Relaxed point defects in Y3ZrN4 (Cmmm)

Each is one defect in a periodic cell, named by the atoms that it adds and removes. Nearby atoms may have rearranged, and its site needn't be the most stable one. Unless it was free, the lattice is the bulk crystal's, which may come from another functional.

One Zr vacancy (N32Y24Zr7), relaxed in r2SCAN:
63
Lattice="6.8075 0 6.7806 0 -9.5907 -6.7806 13.6149 -19.1815 -13.5611" pbc="T T T"
N 13.615 -26.262 -16.951
N 12.021 -23.958 -15.264
N 15.209 -23.996 -15.264
Y 17.019 -24.034 -13.561
N 13.635 -21.654 -13.561
N 10.211 -21.455 -13.561
Zr 10.211 -19.181 -13.561
Y 11.926 -21.558 -11.856
Y 15.362 -21.556 -11.903
N 8.58 -19.181 -11.913
N 11.843 -19.181 -11.913
Y 8.497 -16.805 -11.856
Y 11.926 -16.805 -11.856
N 15.32 -19.181 -11.68
N 17.019 -21.498 -10.184
Y 13.615 -19.181 -10.171
N 10.211 -16.865 -10.158
N 6.807 -16.671 -10.171
Zr 6.807 -14.386 -10.171
Y 10.211 -14.386 -10.171
N 11.91 -19.181 -8.662
Y 15.304 -21.558 -8.486
Y 18.733 -21.558 -8.486
Y 15.304 -16.805 -8.486
N 5.214 -14.405 -8.484
N 8.401 -14.367 -8.484
N 15.387 -19.181 -8.429
N 18.65 -19.181 -8.429
Y 11.867 -16.807 -8.438
Y 1.747 -11.965 -8.438
Y 5.06 -11.965 -8.438
N 17.019 -16.908 -6.781
N 13.595 -16.709 -6.781
N 10.211 -16.547 -6.781
Zr 13.615 -14.386 -6.781
Y 10.211 -14.329 -6.781
N 6.788 -12.064 -6.781
Y 0.085 -9.591 -6.781
Y 6.723 -9.591 -6.781
N 12.021 -14.367 -5.077
N 15.209 -14.405 -5.077
Y 5.06 -11.965 -5.123
Y 8.497 -11.968 -5.076
N 5.103 -9.591 -4.899
Zr 3.404 -9.591 -3.507
N 13.615 -12.101 -3.39
N 10.211 -11.908 -3.377
Y 6.807 -9.591 -3.39
N 3.404 -7.274 -3.403
Zr 0 -4.795 -3.39
Y 3.404 -4.795 -3.39
Zr 10.211 -9.591 -3.273
N 8.512 -9.591 -1.882
Y 5.118 -7.214 -1.705
Y 8.555 -7.216 -1.658
N 6.827 -7.118 0
Zr 6.807 -4.795 0
N 3.404 -2.634 0
Y 8.555 -7.216 1.658
Y 11.867 -7.216 1.658
N 5.214 -4.815 1.703
N 8.401 -4.776 1.703
N 6.807 -2.51 3.39

One N vacancy (N31Y24Zr8), relaxed in r2SCAN:
63
Lattice="6.8075 0 6.7806 0 -9.5907 -6.7806 13.6149 -19.1815 -13.5611" pbc="T T T"
N 13.618 -26.301 -16.954
Zr 13.61 -23.972 -16.946
N 12.004 -23.977 -15.256
N 15.222 -23.977 -15.256
Y 11.919 -21.601 -15.253
N 13.618 -21.653 -13.559
N 10.21 -21.498 -13.558
Y 6.836 -19.181 -13.546
Zr 10.195 -19.181 -13.528
Y 18.721 -26.373 -11.866
Y 15.306 -21.623 -11.866
N 8.6 -19.181 -11.866
N 11.826 -19.181 -11.866
N 17.017 -21.48 -10.17
Zr 10.195 -19.181 -10.204
N 10.21 -16.865 -10.174
N 6.809 -16.704 -10.172
Y 3.409 -14.383 -10.167
Zr 6.803 -14.391 -10.166
Y 10.216 -14.389 -10.167
Y 13.541 -19.181 -10.113
Zr 17.106 -19.181 -10.056
Y 15.318 -21.577 -8.477
N 15.414 -19.181 -8.486
N 18.63 -19.181 -8.491
Y 11.919 -16.762 -8.479
Y 15.318 -16.786 -8.477
N 5.197 -14.386 -8.476
N 8.415 -14.386 -8.476
Y 1.703 -11.986 -8.474
Y 5.111 -12.01 -8.479
Y 20.349 -19.181 -6.839
N 17.017 -16.865 -6.777
N 13.616 -16.704 -6.779
Zr 6.803 -14.381 -6.786
Y 10.216 -14.383 -6.785
Zr 13.61 -14.391 -6.786
N 6.809 -12.068 -6.779
N 3.402 -11.889 -6.782
Y 15.315 -16.769 -5.085
N 12.006 -14.39 -5.085
N 15.23 -14.365 -5.085
Y 5.099 -11.979 -5.085
Y 8.508 -12.004 -5.085
Y 11.914 -11.99 -5.085
N 4.991 -9.591 -5.085
Y 5.099 -7.202 -5.085
N 13.618 -12.062 -3.392
N 10.21 -11.907 -3.394
Y 6.836 -9.591 -3.405
N 3.402 -7.292 -3.389
N 8.607 -9.591 -1.685
N 11.822 -9.591 -1.679
Y 5.111 -7.171 -1.692
Y 8.511 -7.195 -1.694
Zr 10.299 -9.591 -0.115
N 10.209 -7.292 -0.001
N 6.81 -7.12 0.002
Y 3.409 -4.798 -0.004
Y 8.498 -7.149 1.695
N 5.199 -4.792 1.695
N 8.423 -4.816 1.695
N 6.809 -2.478 3.389
